Relaxed structures from a DFT study of Hf(MeCp)2Me(OMe) adsorbed on bare W(110)

They can include metastable forms and reference structures, such as a clean host or a free molecule. Learned potentials proposed many of the starting structures, and made any amorphous part.

A slab (C14H20HfOW84), relaxed in r2SCAN+rVV10 with the first 42 atoms held:
120
Lattice="12.9382 0 0 -5.9863 11.47 0 0 0 31" pbc="T T F"
W 3.862 0.273 5
W 11.586 0.819 5
W 6.373 1.365 5
W 1.159 1.912 5
W 8.883 2.458 5
W 3.669 3.004 5
W -1.545 3.55 5
W 6.179 4.096 5
W 0.966 4.643 5
W 8.69 5.189 5
W 3.476 5.735 5
W -1.738 6.281 5
W 5.986 6.827 5
W 0.772 7.374 5
W 8.497 7.92 5
W 3.283 8.466 5
W -1.931 9.012 5
W 5.793 9.558 5
W 0.579 10.104 5
W -4.635 10.651 5
W 3.09 11.197 5
W 0 0 7.235
W 7.724 0.546 7.235
W 2.51 1.092 7.235
W 10.235 1.639 7.235
W 5.021 2.185 7.235
W -0.193 2.731 7.235
W 7.531 3.277 7.235
W 2.317 3.823 7.235
W 10.042 4.37 7.235
W 4.828 4.916 7.235
W -0.386 5.462 7.235
W 7.338 6.008 7.235
W 2.124 6.554 7.235
W -3.09 7.101 7.235
W 4.635 7.647 7.235
W -0.579 8.193 7.235
W 7.145 8.739 7.235
W 1.931 9.285 7.235
W -3.283 9.832 7.235
W 4.441 10.378 7.235
W -0.772 10.924 7.235
W 3.861 0.271 9.473
W 11.59 0.821 9.462
W 6.375 1.366 9.472
W 1.166 1.912 9.478
W 8.882 2.462 9.465
W 3.678 2.993 9.454
W -1.545 3.555 9.472
W 6.182 4.101 9.469
W 0.969 4.65 9.467
W 8.686 5.185 9.473
W 3.473 5.73 9.469
W -1.743 6.288 9.462
W 5.983 6.83 9.472
W 0.773 7.384 9.499
W 8.494 7.918 9.469
W 3.272 8.451 9.487
W -1.927 9.016 9.47
W 5.79 9.556 9.475
W 0.577 10.095 9.483
W -4.631 10.648 9.472
W 3.08 11.186 9.475
W 7.723 0.58 11.602
W 2.491 1.098 11.645
W 10.24 1.639 11.633
W 5.014 2.2 11.616
W -0.221 2.668 11.631
W 7.536 3.289 11.64
W 2.301 3.84 11.65
W 10.048 4.356 11.647
W 4.837 4.918 11.597
W -0.384 5.414 11.64
W 7.34 5.996 11.64
W -3.099 7.096 11.599
W 7.153 8.734 11.624
W -3.299 9.839 11.625
W 4.481 10.389 11.592
W -0.788 10.934 11.63
W 2.109 6.585 11.725
W 4.633 7.642 11.686
W -0.578 8.207 11.685
W -5.974 11.462 11.653
W 1.937 9.295 11.793
C 1.342 5.251 13.382
H 1.8 4.173 13.532
H 0.217 5 13.508
H -1.457 7.967 13.743
H 5.247 7.407 13.853
O 2.163 9.683 13.889
H -0.246 10.875 13.928
H 7.612 0.207 14.075
H 3.334 11.315 14.372
H 3.867 5.207 14.521
H 1.512 5.5 14.456
C -0.699 8.006 14.545
C 2.32 10.941 14.517
C 4.465 7.345 14.624
Hf 1.881 7.754 14.553
H 5.113 10.08 14.669
H -1.796 10.633 14.738
C -0.716 10.563 14.882
C 3.832 6.153 15.046
H -0.629 5.859 15.142
C -0.348 6.88 15.349
C -0.333 9.18 15.251
C 4.236 8.35 15.598
H 2.095 10.858 15.585
H -0.412 11.293 15.633
C 4.95 9.654 15.662
H 5.944 9.486 16.09
C 3.153 6.424 16.246
H 4.438 10.381 16.291
C 0.354 8.774 16.412
C 0.301 7.356 16.497
C 3.388 7.791 16.578
H 2.599 5.707 16.83
H 0.765 9.438 17.159
H 0.658 6.761 17.321
H 3.043 8.296 17.469

A slab (C14H20HfOW84), relaxed in r2SCAN+rVV10 with the first 42 atoms held:
120
Lattice="12.9382 0 0 -5.9863 11.47 0 0 0 31" pbc="T T F"
W 3.862 0.273 5
W 11.586 0.819 5
W 6.373 1.365 5
W 1.159 1.912 5
W 8.883 2.458 5
W 3.669 3.004 5
W -1.545 3.55 5
W 6.179 4.096 5
W 0.966 4.643 5
W 8.69 5.189 5
W 3.476 5.735 5
W -1.738 6.281 5
W 5.986 6.827 5
W 0.772 7.374 5
W 8.497 7.92 5
W 3.283 8.466 5
W -1.931 9.012 5
W 5.793 9.558 5
W 0.579 10.104 5
W -4.635 10.651 5
W 3.09 11.197 5
W 0 0 7.235
W 7.724 0.546 7.235
W 2.51 1.092 7.235
W 10.235 1.639 7.235
W 5.021 2.185 7.235
W -0.193 2.731 7.235
W 7.531 3.277 7.235
W 2.317 3.823 7.235
W 10.042 4.37 7.235
W 4.828 4.916 7.235
W -0.386 5.462 7.235
W 7.338 6.008 7.235
W 2.124 6.554 7.235
W -3.09 7.101 7.235
W 4.635 7.647 7.235
W -0.579 8.193 7.235
W 7.145 8.739 7.235
W 1.931 9.285 7.235
W -3.283 9.832 7.235
W 4.441 10.378 7.235
W -0.772 10.924 7.235
W 3.859 0.275 9.473
W 11.585 0.82 9.46
W 6.374 1.366 9.472
W 1.168 1.932 9.486
W 8.88 2.454 9.468
W 3.666 3.006 9.474
W -1.535 3.562 9.477
W 6.178 4.095 9.465
W 0.981 4.659 9.498
W 8.688 5.188 9.468
W 3.466 5.712 9.483
W -1.738 6.283 9.462
W 5.985 6.832 9.472
W 0.771 7.366 9.482
W 8.499 7.92 9.476
W 3.278 8.454 9.471
W -1.934 9.012 9.465
W 5.795 9.562 9.465
W 0.575 10.114 9.459
W -4.635 10.651 9.469
W 3.083 11.19 9.476
W 7.732 0.539 11.65
W 2.516 1.073 11.618
W 10.214 1.635 11.629
W 5.037 2.177 11.617
W -0.222 2.717 11.596
W 7.534 3.266 11.632
W 10.014 4.375 11.599
W 4.835 4.911 11.609
W 7.349 6.002 11.626
W -3.106 7.115 11.634
W 4.676 7.659 11.601
W -0.614 8.204 11.586
W -3.295 9.828 11.642
W 4.466 10.395 11.629
W -0.767 10.928 11.624
W 6.951 11.458 11.627
W 7.159 8.749 11.654
W 1.947 9.273 11.657
W 2.337 3.837 11.827
W -0.394 5.49 11.758
W 2.133 6.553 11.762
H -1.446 5.41 13.448
C 2.396 7.913 13.592
H 2.044 9.03 13.606
O 2.15 3.54 13.932
H -0.239 2.511 14.035
H 3.411 8.039 13.98
H 1.762 1.516 14.055
H 4.945 3.372 14.057
C -0.58 5.459 14.217
H -0.466 7.665 14.533
H 1.76 7.699 14.49
H 3.38 2.015 14.61
C 2.327 2.295 14.594
H 4.986 6.545 14.569
H 11.127 2.857 14.726
Hf 1.915 5.472 14.667
C -0.739 2.954 14.913
C -0.324 6.67 14.936
H 6.247 4.069 14.985
C 5.231 3.68 15.076
C -0.382 4.376 15.134
C 4.327 6.087 15.294
H 1.937 2.352 15.613
C 4.32 4.716 15.623
H 5.253 2.789 15.705
H -0.477 2.333 15.771
C 0.112 6.343 16.222
C 3.44 6.764 16.184
H 3.291 7.831 16.244
C 0.095 4.923 16.339
C 3.368 4.536 16.657
C 2.877 5.802 17.039
H 0.387 7.048 16.991
H 3.136 3.596 17.137
H 0.344 4.354 17.224
H 2.188 5.992 17.844

A slab (C14H20HfOW84), relaxed in r2SCAN+rVV10 with the first 42 atoms held:
120
Lattice="12.9382 0 0 -5.9863 11.47 0 0 0 31" pbc="T T F"
W 3.862 0.273 5
W 11.586 0.819 5
W 6.373 1.365 5
W 1.159 1.912 5
W 8.883 2.458 5
W 3.669 3.004 5
W -1.545 3.55 5
W 6.179 4.096 5
W 0.966 4.643 5
W 8.69 5.189 5
W 3.476 5.735 5
W -1.738 6.281 5
W 5.986 6.827 5
W 0.772 7.374 5
W 8.497 7.92 5
W 3.283 8.466 5
W -1.931 9.012 5
W 5.793 9.558 5
W 0.579 10.104 5
W -4.635 10.651 5
W 3.09 11.197 5
W 0 0 7.235
W 7.724 0.546 7.235
W 2.51 1.092 7.235
W 10.235 1.639 7.235
W 5.021 2.185 7.235
W -0.193 2.731 7.235
W 7.531 3.277 7.235
W 2.317 3.823 7.235
W 10.042 4.37 7.235
W 4.828 4.916 7.235
W -0.386 5.462 7.235
W 7.338 6.008 7.235
W 2.124 6.554 7.235
W -3.09 7.101 7.235
W 4.635 7.647 7.235
W -0.579 8.193 7.235
W 7.145 8.739 7.235
W 1.931 9.285 7.235
W -3.283 9.832 7.235
W 4.441 10.378 7.235
W -0.772 10.924 7.235
W 3.856 0.262 9.477
W 11.587 0.815 9.476
W 6.375 1.37 9.462
W 1.16 1.91 9.47
W 8.882 2.458 9.477
W 3.67 3.007 9.469
W -1.55 3.544 9.465
W 6.181 4.096 9.477
W 0.959 4.642 9.475
W 8.694 5.196 9.476
W 3.474 5.734 9.477
W -1.73 6.29 9.481
W 5.983 6.821 9.466
W 0.776 7.368 9.455
W 8.501 7.928 9.479
W 3.279 8.468 9.473
W -1.944 9.007 9.472
W 5.794 9.553 9.476
W 0.57 10.09 9.481
W -4.637 10.648 9.466
W 3.09 11.198 9.47
W 12.927 0.003 11.627
W 7.733 0.539 11.632
W 2.493 1.122 11.605
W 10.231 1.632 11.649
W 5.008 2.191 11.633
W -0.203 2.722 11.633
W 7.525 3.268 11.644
W 2.323 3.832 11.642
W 10.044 4.351 11.627
W 4.823 4.91 11.648
W -0.373 5.428 11.604
W 7.319 6.004 11.629
W 2.123 6.551 11.621
W 4.632 7.633 11.636
W 7.108 8.733 11.604
W 1.955 9.287 11.621
W 4.443 10.385 11.645
W -0.746 10.968 11.625
W -3.096 7.084 11.718
W -3.306 9.83 11.743
W -0.565 8.183 11.764
C -1.41 9.804 13.538
C -1.927 7.539 13.744
H -3.563 10.57 13.655
C -3.212 8.301 13.75
C -0.783 8.485 13.85
H -0.824 10.692 13.864
C -2.855 9.743 13.975
H -4.094 7.879 14.226
H -1.859 6.584 14.252
H 7.217 10.681 14.584
H 2.181 1.447 14.711
H 1.093 9.053 14.709
H 0.699 7.344 14.897
C 0.276 8.351 14.909
H 0.812 2.206 15.483
C -5.398 10.679 15.619
C 1.682 1.573 15.678
H -0.109 8.561 15.915
H 5.715 0.82 16.068
Hf -3.106 9.862 16.236
C 1.267 0.27 16.279
H 2.36 2.116 16.337
H 6.857 8.682 16.328
C 7.334 9.628 16.542
H -1.909 7.381 16.717
O -1.515 10.778 16.689
H -3.647 7.156 16.933
C 5.464 0.256 16.972
C -2.818 7.847 17.117
H 0.379 11.222 17.333
C -4.504 11.322 17.617
H 5.118 0.955 17.739
C -5.044 10.017 17.778
H -2.688 7.902 18.204
H 1.989 0.43 18.377
H 7.917 9.425 18.68

A slab (C14H20HfOW84), relaxed in r2SCAN+rVV10 with the first 42 atoms held:
120
Lattice="12.9382 0 0 -5.9863 11.47 0 0 0 31" pbc="T T F"
W 3.862 0.273 5
W 11.586 0.819 5
W 6.373 1.365 5
W 1.159 1.912 5
W 8.883 2.458 5
W 3.669 3.004 5
W -1.545 3.55 5
W 6.179 4.096 5
W 0.966 4.643 5
W 8.69 5.189 5
W 3.476 5.735 5
W -1.738 6.281 5
W 5.986 6.827 5
W 0.772 7.374 5
W 8.497 7.92 5
W 3.283 8.466 5
W -1.931 9.012 5
W 5.793 9.558 5
W 0.579 10.104 5
W -4.635 10.651 5
W 3.09 11.197 5
W 0 0 7.235
W 7.724 0.546 7.235
W 2.51 1.092 7.235
W 10.235 1.639 7.235
W 5.021 2.185 7.235
W -0.193 2.731 7.235
W 7.531 3.277 7.235
W 2.317 3.823 7.235
W 10.042 4.37 7.235
W 4.828 4.916 7.235
W -0.386 5.462 7.235
W 7.338 6.008 7.235
W 2.124 6.554 7.235
W -3.09 7.101 7.235
W 4.635 7.647 7.235
W -0.579 8.193 7.235
W 7.145 8.739 7.235
W 1.931 9.285 7.235
W -3.283 9.832 7.235
W 4.441 10.378 7.235
W -0.772 10.924 7.235
W 3.861 0.279 9.466
W 11.58 0.803 9.483
W 6.365 1.377 9.456
W 1.154 1.901 9.476
W 8.884 2.455 9.467
W 3.664 3.006 9.463
W -1.539 3.554 9.468
W 6.177 4.098 9.462
W 0.968 4.642 9.466
W 8.69 5.189 9.462
W 3.486 5.749 9.477
W -1.739 6.281 9.471
W 5.995 6.857 9.493
W 0.777 7.37 9.469
W 8.496 7.917 9.465
W 3.294 8.483 9.496
W -1.929 9.015 9.456
W 5.791 9.558 9.51
W 0.582 10.109 9.469
W -4.655 10.633 9.49
W 3.081 11.198 9.466
W 7.738 0.558 11.64
W 2.527 1.105 11.612
W 10.247 1.695 11.599
W 5.034 2.175 11.634
W -0.194 2.774 11.613
W 7.539 3.251 11.62
W 2.316 3.82 11.641
W 10.058 4.375 11.634
W 4.834 4.886 11.592
W 7.357 5.975 11.605
W 2.105 6.551 11.614
W -3.063 7.082 11.603
W -0.578 8.193 11.626
W 1.876 9.266 11.642
W -3.241 9.842 11.588
W -0.789 10.928 11.613
W -0.383 5.469 11.656
W 4.666 7.661 11.773
W 7.227 8.708 11.792
W 4.416 10.386 11.758
W 6.907 11.466 11.758
C 2.493 10.659 13.308
H 0.254 1.077 13.529
H 4.128 6.673 13.556
H 8.067 0.144 13.731
H 3.565 10.603 13.711
H 1.942 9.856 13.84
H 7.301 6.127 13.939
O 7.628 8.652 13.859
H 9.061 7.207 14.23
C -0.185 0.367 14.292
H 10.607 1.014 14.314
C 4.589 7.358 14.327
H -3.325 8.878 14.403
Hf 5.837 9.527 14.37
H -3.452 11.034 14.359
C -4.169 8.208 14.574
H 6.191 4.967 14.656
C 11.417 0.492 14.804
C 6.695 5.918 14.84
H 2.815 8.609 14.826
C 5.714 6.99 15.124
C 3.796 8.268 15.101
C -5.367 11.26 15.32
C -3.881 11.25 15.343
H 2.453 0.784 15.608
H 8.536 8.172 15.643
H 7.402 5.788 15.66
H -3.479 10.552 16.077
C 5.396 11.359 16.063
C 5.68 7.78 16.287
C 4.472 8.531 16.294
C 6.712 10.895 16.37
H 4.532 11.296 16.704
H 6.407 7.741 17.087
H 4.127 9.16 17.098
H 7.018 10.421 17.292

The free adsorbate (C14H20HfO), relaxed in r2SCAN+rVV10:
36
C14H20HfO
Hf -0.117 -0.547 -0.163
C 1.51 -0.765 1.736
C 2.112 0.121 0.812
C 2.429 1.561 1.051
C 2.396 -0.63 -0.359
C 1.973 -1.961 -0.154
C 1.417 -2.047 1.141
H 1.175 -0.498 2.727
H 2.353 2.147 0.135
H 3.448 1.675 1.43
H 1.755 1.999 1.789
H 2.837 -0.238 -1.263
H 2.039 -2.764 -0.869
H 0.994 -2.931 1.593
C -1.513 0.312 1.724
C -2.151 0.819 0.565
C -2.262 2.253 0.171
C -2.643 -0.287 -0.156
C -2.359 -1.471 0.574
C -1.676 -1.101 1.746
H -1.037 0.911 2.487
H -3.207 2.677 0.52
H -2.221 2.364 -0.912
H -1.453 2.846 0.6
H -3.133 -0.239 -1.118
H -2.607 -2.475 0.27
H -1.31 -1.77 2.509
C -0.507 -2.1 -1.751
H -1.452 -1.899 -2.265
H -0.553 -3.13 -1.382
H 0.287 -2.067 -2.505
C 0.719 1.873 -2.158
O 0.037 0.96 -1.366
H 0.358 1.822 -3.191
H 1.8 1.681 -2.172
H 0.56 2.897 -1.797

A slab (C14H20HfOW84), relaxed in rev-vdW-DF2 with the first 42 atoms held:
120
Lattice="12.9809 0 0 -6.0061 11.5079 0 0 0 31.1023" pbc="T T F"
W 3.875 0.274 5.016
W 11.624 0.822 5.016
W 6.394 1.369 5.016
W 1.163 1.918 5.016
W 8.912 2.466 5.016
W 3.681 3.014 5.016
W -1.55 3.562 5.016
W 6.199 4.109 5.016
W 0.969 4.658 5.016
W 8.719 5.206 5.016
W 3.487 5.754 5.016
W -1.744 6.302 5.016
W 6.006 6.849 5.016
W 0.774 7.398 5.016
W 8.525 7.946 5.016
W 3.294 8.494 5.016
W -1.937 9.042 5.016
W 5.812 9.589 5.016
W 0.581 10.137 5.016
W -4.65 10.686 5.016
W 3.1 11.234 5.016
W 0 0 7.259
W 7.75 0.548 7.259
W 2.518 1.096 7.259
W 10.269 1.644 7.259
W 5.038 2.192 7.259
W -0.194 2.74 7.259
W 7.556 3.288 7.259
W 2.325 3.836 7.259
W 10.075 4.384 7.259
W 4.844 4.932 7.259
W -0.387 5.48 7.259
W 7.362 6.028 7.259
W 2.131 6.576 7.259
W -3.1 7.124 7.259
W 4.65 7.672 7.259
W -0.581 8.22 7.259
W 7.169 8.768 7.259
W 1.937 9.316 7.259
W -3.294 9.864 7.259
W 4.456 10.412 7.259
W -0.775 10.96 7.259
W 3.874 0.272 9.503
W 11.628 0.823 9.49
W 6.395 1.372 9.501
W 1.17 1.92 9.506
W 8.913 2.469 9.494
W 3.689 3.003 9.483
W -1.549 3.567 9.502
W 6.202 4.115 9.497
W 0.973 4.666 9.497
W 8.715 5.203 9.504
W 3.483 5.752 9.502
W -1.748 6.304 9.491
W 6.004 6.853 9.501
W 0.779 7.409 9.527
W 8.525 7.944 9.5
W 3.282 8.48 9.52
W -1.932 9.044 9.499
W 5.809 9.585 9.504
W 0.583 10.13 9.51
W -4.646 10.684 9.501
W 3.091 11.221 9.506
W 7.742 0.585 11.635
W 4.858 4.929 11.628
W -3.104 7.123 11.641
W 4.497 10.424 11.625
W 2.503 1.1 11.681
W 10.27 1.646 11.667
W 5.031 2.202 11.654
W -0.222 2.677 11.662
W 7.559 3.301 11.675
W 2.306 3.85 11.683
W 10.08 4.371 11.682
W -0.384 5.436 11.679
W 7.369 6.017 11.673
W 4.65 7.664 11.737
W -0.574 8.229 11.686
W 7.184 8.762 11.657
W -3.301 9.87 11.665
W -0.79 10.968 11.664
W -5.989 11.497 11.683
W 2.117 6.615 11.764
W 1.937 9.325 11.838
C 1.376 5.272 13.431
H 1.804 4.175 13.577
H 0.244 5.067 13.593
H 5.376 7.439 13.771
O 2.188 9.723 13.945
H -1.344 7.782 14.007
H -0.305 10.775 14.037
H 7.588 0.198 14.148
H 3.328 11.405 14.376
H 4.001 5.237 14.506
H 1.608 5.539 14.5
C 4.573 7.4 14.545
H 5.163 10.182 14.543
Hf 1.988 7.783 14.635
C 2.326 10.995 14.569
C -0.608 7.898 14.814
H -1.808 10.491 14.93
C 3.98 6.197 15.023
C -0.713 10.477 15.03
C -0.243 9.124 15.431
H -0.369 5.774 15.498
C 4.395 8.415 15.53
C 5.089 9.735 15.548
C -0.13 6.826 15.633
H 2.152 10.906 15.654
H -0.414 11.252 15.75
H 6.128 9.586 15.89
H 4.612 10.45 16.232
C 3.376 6.473 16.264
C 3.613 7.852 16.568
C 0.55 8.805 16.562
C 0.574 7.391 16.716
H 2.867 5.749 16.895
H 0.982 9.528 17.252
H 1.019 6.85 17.544
H 3.32 8.366 17.481

A slab (C14H20HfOW84), relaxed in vdW-DF2 with the first 42 atoms held:
120
Lattice="13.2824 0 0 -6.1456 11.7751 0 0 0 31.8246" pbc="T T F"
W 3.965 0.28 5.133
W 11.894 0.841 5.133
W 6.543 1.401 5.133
W 1.19 1.963 5.133
W 9.119 2.523 5.133
W 3.767 3.084 5.133
W -1.586 3.644 5.133
W 6.343 4.205 5.133
W 0.992 4.766 5.133
W 8.921 5.327 5.133
W 3.568 5.888 5.133
W -1.784 6.448 5.133
W 6.145 7.009 5.133
W 0.792 7.57 5.133
W 8.723 8.131 5.133
W 3.37 8.691 5.133
W -1.982 9.252 5.133
W 5.947 9.812 5.133
W 0.594 10.373 5.133
W -4.758 10.934 5.133
W 3.172 11.495 5.133
W 0 0 7.427
W 7.929 0.56 7.427
W 2.577 1.121 7.427
W 10.507 1.683 7.427
W 5.155 2.243 7.427
W -0.198 2.804 7.427
W 7.731 3.364 7.427
W 2.379 3.925 7.427
W 10.309 4.486 7.427
W 4.956 5.047 7.427
W -0.396 5.607 7.427
W 7.533 6.168 7.427
W 2.181 6.728 7.427
W -3.172 7.29 7.427
W 4.758 7.85 7.427
W -0.594 8.411 7.427
W 7.335 8.972 7.427
W 1.982 9.532 7.427
W -3.37 10.094 7.427
W 4.559 10.654 7.427
W -0.792 11.215 7.427
W 3.966 0.279 9.724
W 11.895 0.842 9.716
W 6.542 1.403 9.723
W 1.195 1.97 9.731
W 9.12 2.524 9.72
W 3.77 3.074 9.713
W -1.589 3.639 9.715
W 6.345 4.207 9.72
W 1.002 4.782 9.733
W 8.918 5.327 9.728
W 3.561 5.885 9.736
W -1.783 6.445 9.721
W 6.141 7.013 9.716
W 8.724 8.131 9.722
W -1.979 9.252 9.72
W 5.945 9.813 9.721
W 0.603 10.367 9.734
W -4.756 10.939 9.725
W 3.16 11.473 9.739
W 0.812 7.595 9.752
W 3.351 8.667 9.766
W 7.917 0.585 11.909
W 10.506 1.69 11.941
W 5.152 2.241 11.93
W -0.229 2.784 11.934
W 4.988 5.042 11.898
W -0.46 5.601 11.893
W 7.547 6.161 11.945
W -3.185 7.299 11.936
W -0.593 8.414 11.925
W 7.353 8.97 11.915
W -3.371 10.102 11.943
W 4.589 10.667 11.901
W -0.8 11.215 11.928
W 0.014 0.002 11.951
W 2.571 1.127 11.954
W 7.736 3.369 11.954
W 2.359 3.935 11.966
W 10.285 4.477 11.957
W 4.755 7.834 11.969
W 2.186 6.742 12.153
W 1.978 9.501 12.197
H 2.206 4.188 14.003
C 1.9 5.294 14.034
H 5.683 8.053 14.277
H 0.873 5.219 14.384
O 2.184 9.845 14.422
H -0.711 10.272 14.626
H -0.88 7.177 14.837
H 1.222 11.662 14.791
H 2.998 11.732 14.796
H 2.532 5.538 14.909
C 5.045 7.899 15.138
H 5.13 10.767 15.053
C 2.132 11.14 15.092
H 4.794 5.685 15.151
Hf 2.315 7.916 15.219
C 4.622 6.635 15.634
C -0.241 7.499 15.644
H -1.986 9.838 15.742
C -0.911 10.031 15.675
C -0.139 8.829 16.142
C 4.706 8.905 16.087
C 5.17 10.338 16.058
H 2.134 10.996 16.174
H -0.684 10.91 16.28
H 6.217 10.388 16.377
H 0.528 5.559 16.481
C 0.495 6.635 16.527
H 4.589 10.969 16.733
C 3.981 6.848 16.876
C 4.02 8.256 17.149
C 0.731 8.791 17.268
H 3.583 6.081 17.52
C 1.075 7.438 17.533
H 1.011 9.645 17.869
H 3.664 8.739 18.047
H 1.671 7.088 18.359

A slab (C14H20HfOW84), relaxed in rev-vdW-DF2 with the first 42 atoms held:
120
Lattice="12.9809 0 0 -6.0061 11.5079 0 0 0 31.1023" pbc="T T F"
W 3.875 0.274 5.016
W 11.624 0.822 5.016
W 6.394 1.369 5.016
W 1.163 1.918 5.016
W 8.912 2.466 5.016
W 3.681 3.014 5.016
W -1.55 3.562 5.016
W 6.199 4.109 5.016
W 0.969 4.658 5.016
W 8.719 5.206 5.016
W 3.487 5.754 5.016
W -1.744 6.302 5.016
W 6.006 6.849 5.016
W 0.774 7.398 5.016
W 8.525 7.946 5.016
W 3.294 8.494 5.016
W -1.937 9.042 5.016
W 5.812 9.589 5.016
W 0.581 10.137 5.016
W -4.65 10.686 5.016
W 3.1 11.234 5.016
W 0 0 7.259
W 7.75 0.548 7.259
W 2.518 1.096 7.259
W 10.269 1.644 7.259
W 5.038 2.192 7.259
W -0.194 2.74 7.259
W 7.556 3.288 7.259
W 2.325 3.836 7.259
W 10.075 4.384 7.259
W 4.844 4.932 7.259
W -0.387 5.48 7.259
W 7.362 6.028 7.259
W 2.131 6.576 7.259
W -3.1 7.124 7.259
W 4.65 7.672 7.259
W -0.581 8.22 7.259
W 7.169 8.768 7.259
W 1.937 9.316 7.259
W -3.294 9.864 7.259
W 4.456 10.412 7.259
W -0.775 10.96 7.259
W 3.873 0.279 9.495
W 11.619 0.805 9.513
W 6.385 1.383 9.484
W 1.157 1.906 9.505
W 8.914 2.463 9.496
W 3.676 3.016 9.493
W -1.545 3.565 9.496
W 6.197 4.112 9.491
W 0.972 4.657 9.496
W 8.719 5.206 9.491
W 3.498 5.769 9.506
W -1.744 6.302 9.499
W 6.013 6.881 9.524
W 0.78 7.395 9.498
W 8.524 7.943 9.495
W 3.304 8.51 9.527
W -1.936 9.046 9.485
W 5.809 9.589 9.545
W 0.586 10.141 9.498
W -4.673 10.666 9.523
W 3.093 11.235 9.494
W 2.538 1.107 11.646
W 10.28 1.698 11.636
W -0.196 2.784 11.645
W 4.851 4.898 11.627
W 7.386 5.992 11.636
W 2.109 6.573 11.648
W -3.071 7.105 11.641
W -3.249 9.871 11.625
W -0.792 10.968 11.646
W 7.767 0.564 11.672
W 5.049 2.182 11.671
W 7.564 3.263 11.658
W 2.324 3.833 11.675
W 10.091 4.391 11.669
W -0.385 5.488 11.69
W -0.581 8.22 11.662
W 1.882 9.294 11.677
W 4.686 7.687 11.809
W 7.252 8.73 11.835
W 4.431 10.42 11.79
W 6.929 11.496 11.793
C 2.471 10.696 13.362
H 0.253 1.076 13.584
H 4.149 6.663 13.597
H 8.04 0.161 13.753
H 3.528 10.663 13.793
O 7.647 8.666 13.907
H 1.899 9.904 13.903
H 7.288 6.083 14.011
C 12.783 0.358 14.34
H 10.63 1.017 14.331
H 9.083 7.208 14.273
C 4.598 7.366 14.367
H -3.336 8.891 14.449
Hf 5.843 9.546 14.415
H -3.474 11.073 14.438
C -4.188 8.217 14.624
C 11.435 0.481 14.834
H 6.183 4.959 14.806
H 2.796 8.61 14.821
C 6.696 5.923 14.941
C 3.784 8.284 15.118
C 5.715 7.01 15.189
C -5.41 11.285 15.382
C -3.92 11.277 15.426
H 2.433 0.777 15.713
H 8.56 8.181 15.701
H 7.418 5.826 15.765
C 5.377 11.387 16.099
H -3.524 10.565 16.162
C 5.659 7.819 16.346
C 4.442 8.566 16.324
C 6.694 10.923 16.425
H 4.499 11.331 16.736
H 4.074 9.203 17.122
H 6.375 7.79 17.166
H 6.99 10.449 17.36

A slab (C14H20HfOW84), relaxed in vdW-DF2 with the first 42 atoms held:
120
Lattice="13.2824 0 0 -6.1456 11.7751 0 0 0 31.8246" pbc="T T F"
W 3.965 0.28 5.133
W 11.894 0.841 5.133
W 6.543 1.401 5.133
W 1.19 1.963 5.133
W 9.119 2.523 5.133
W 3.767 3.084 5.133
W -1.586 3.644 5.133
W 6.343 4.205 5.133
W 0.992 4.766 5.133
W 8.921 5.327 5.133
W 3.568 5.888 5.133
W -1.784 6.448 5.133
W 6.145 7.009 5.133
W 0.792 7.57 5.133
W 8.723 8.131 5.133
W 3.37 8.691 5.133
W -1.982 9.252 5.133
W 5.947 9.812 5.133
W 0.594 10.373 5.133
W -4.758 10.934 5.133
W 3.172 11.495 5.133
W 0 0 7.427
W 7.929 0.56 7.427
W 2.577 1.121 7.427
W 10.507 1.683 7.427
W 5.155 2.243 7.427
W -0.198 2.804 7.427
W 7.731 3.364 7.427
W 2.379 3.925 7.427
W 10.309 4.486 7.427
W 4.956 5.047 7.427
W -0.396 5.607 7.427
W 7.533 6.168 7.427
W 2.181 6.728 7.427
W -3.172 7.29 7.427
W 4.758 7.85 7.427
W -0.594 8.411 7.427
W 7.335 8.972 7.427
W 1.982 9.532 7.427
W -3.37 10.094 7.427
W 4.559 10.654 7.427
W -0.792 11.215 7.427
W 3.962 0.285 9.718
W 11.889 0.829 9.719
W 6.54 1.409 9.724
W 1.192 1.963 9.718
W 9.114 2.511 9.726
W 3.763 3.086 9.722
W -1.583 3.646 9.722
W 6.341 4.205 9.717
W 0.993 4.769 9.725
W 8.921 5.322 9.723
W 3.574 5.897 9.719
W -1.784 6.445 9.725
W 6.157 7.036 9.747
W 0.806 7.582 9.73
W 8.721 8.126 9.723
W 3.381 8.692 9.744
W -1.984 9.25 9.708
W 0.605 10.375 9.736
W -4.777 10.913 9.74
W 3.156 11.49 9.728
W 5.944 9.803 9.756
W -0.002 0.014 11.939
W 2.573 1.138 11.936
W 10.507 1.665 11.913
W 5.15 2.244 11.946
W -0.201 2.824 11.923
W 7.729 3.337 11.936
W 2.373 3.929 11.948
W 10.315 4.482 11.945
W 4.963 5.033 11.898
W 7.558 6.142 11.92
W 2.152 6.757 11.918
W -3.147 7.267 11.928
W -0.612 8.41 11.932
W -3.348 10.085 11.91
W -0.857 11.237 11.903
W 7.952 0.559 12
W -0.397 5.607 11.958
W 4.748 7.877 12.019
W 1.928 9.574 12.036
W 4.614 10.626 12.021
W 7.396 8.934 12.141
C 1.737 10.908 14.03
H 7.803 0.24 14.178
H 4.254 6.677 14.188
O 7.539 8.989 14.343
H 0.007 0.941 14.409
H 0.844 10.514 14.52
H 2.625 10.641 14.602
H 10.593 0.954 14.654
H 7.235 6.19 14.716
H 9.107 7.689 14.806
H -3.789 9.418 14.949
Hf 5.655 9.713 14.947
C 4.522 7.319 15.019
C 8.726 8.661 15.122
C 12.714 0.435 15.174
C 11.292 0.461 15.311
H 2.644 8.507 15.281
C 3.622 8.244 15.648
C 6.747 6.116 15.694
H 6.336 5.104 15.754
H -4.056 11.54 15.79
C 5.652 7.132 15.866
H 8.464 8.631 16.182
C 7.127 11.572 16.315
H 7.512 6.218 16.466
C 4.821 11.591 16.527
C -4.691 11.552 16.677
C 4.213 8.652 16.86
H 3.828 11.483 16.931
C 5.489 8.008 16.97
C 6.042 11.167 17.139
H 1.7 0.684 17.238
H -4.432 10.699 17.307
H 3.778 9.313 17.588
H 6.171 8.094 17.804
H 6.134 10.668 18.092
